Relaxed structures: Pt(001) on La2SiO5(100) (X1 oxyorthosilicate structure)

The metal film is strained to fit the substrate, and the learned potential PET-MAD placed it. DFT then relaxed the substrate's upper half and the film's two nearest planes, with the rest of the film rigid.

The substrate's slab alone (16 La, 40 O and 8 Si atoms), relaxed in r2SCAN+rVV10:
64
Lattice="-7.4629 7.0313 0 -7.4629 -7.0313 0 0 0 26.0475" pbc="T T F"
O -7.01 -4.949 5.517
O -9.521 -3.655 5.5
O -11.643 -1.433 5.518
O -4.18 -1.433 5.518
O -9.131 -0.139 5.501
O -1.668 -0.139 5.501
O -7.01 2.082 5.517
O -9.521 3.376 5.5
La -4.406 -3.76 5.561
La -14.246 -0.244 5.561
La -6.784 -0.244 5.561
La -4.406 3.272 5.561
Si -8.054 -3.838 6.141
Si -10.599 -0.322 6.142
Si -3.137 -0.322 6.142
Si -8.054 3.193 6.141
O -7.038 -2.515 6.192
O -11.616 1.001 6.192
O -4.153 1.001 6.192
O -7.038 4.517 6.192
O -8.333 -4.089 7.774
O -4.633 -3.725 7.823
O -10.321 -0.572 7.774
O -2.858 -0.572 7.774
O -14.023 -0.21 7.823
O -6.56 -0.21 7.823
O -8.333 2.943 7.774
O -4.633 3.306 7.823
La -6.54 -2.526 8.697
La -12.117 0.99 8.697
La -4.654 0.99 8.697
La -6.54 4.506 8.697
La -10.256 -2.745 8.993
La -8.4 0.771 8.993
La -0.937 0.771 8.993
La -10.256 4.287 8.993
O -8.354 -1.576 9.84
O -10.302 1.939 9.84
O -2.839 1.939 9.84
O -8.354 5.455 9.84
O -6.592 -4.746 9.889
O -12.065 -1.23 9.888
O -4.602 -1.23 9.888
O -6.592 2.285 9.889
O -7.892 -6.292 11.488
Si -6.869 -4.974 11.528
O -10.765 -2.777 11.488
O -3.303 -2.777 11.488
Si -11.788 -1.459 11.527
Si -4.325 -1.459 11.527
O -7.892 0.739 11.488
Si -6.869 2.057 11.528
O -7.909 -3.852 12.135
La -8.129 -1.538 12.108
O -10.749 -0.337 12.134
O -3.286 -0.337 12.134
La -10.529 1.978 12.107
La -3.066 1.978 12.107
O -7.909 3.179 12.134
La -8.128 5.493 12.108
O -5.788 -1.633 12.178
O -12.87 1.883 12.18
O -5.407 1.883 12.18
O -5.788 5.398 12.178

The strained film alone (52 Pt atoms), relaxed in r2SCAN+rVV10:
52
Lattice="-7.4629 7.0313 0 -7.4629 -7.0313 0 0 0 26.0475" pbc="T T F"
Pt -6.967 -6.329 14.602
Pt -10.411 -4.166 14.602
Pt -7.541 -3.625 14.602
Pt -4.67 -3.084 14.602
Pt -10.985 -1.461 14.602
Pt -8.115 -0.92 14.602
Pt -5.244 -0.38 14.602
Pt -2.374 0.161 14.602
Pt -11.559 1.243 14.602
Pt -8.689 1.784 14.602
Pt -5.819 2.325 14.602
Pt -9.263 4.488 14.602
Pt -6.393 5.029 14.602
Pt -8.688 -5.246 16.432
Pt -5.818 -4.705 16.432
Pt -9.262 -2.542 16.432
Pt -6.392 -2.001 16.432
Pt -3.522 -1.46 16.432
Pt -12.707 -0.378 16.432
Pt -9.836 0.163 16.432
Pt -6.966 0.703 16.432
Pt -4.096 1.244 16.432
Pt -10.41 2.867 16.432
Pt -7.54 3.408 16.432
Pt -4.67 3.949 16.432
Pt -8.114 6.112 16.432
Pt -6.964 -6.326 18.282
Pt -10.409 -4.162 18.282
Pt -7.539 -3.621 18.282
Pt -4.668 -3.081 18.282
Pt -10.983 -1.458 18.282
Pt -8.113 -0.917 18.282
Pt -5.242 -0.376 18.282
Pt -2.372 0.165 18.282
Pt -11.557 1.246 18.282
Pt -8.687 1.787 18.282
Pt -5.816 2.328 18.282
Pt -9.261 4.492 18.282
Pt -6.39 5.033 18.282
Pt -8.687 -5.244 20.244
Pt -5.816 -4.703 20.244
Pt -9.261 -2.54 20.244
Pt -6.39 -1.999 20.244
Pt -3.52 -1.458 20.244
Pt -12.705 -0.376 20.244
Pt -9.835 0.165 20.244
Pt -6.964 0.706 20.244
Pt -4.094 1.246 20.244
Pt -10.409 2.869 20.244
Pt -7.538 3.41 20.244
Pt -4.668 3.951 20.244
Pt -8.113 6.114 20.244
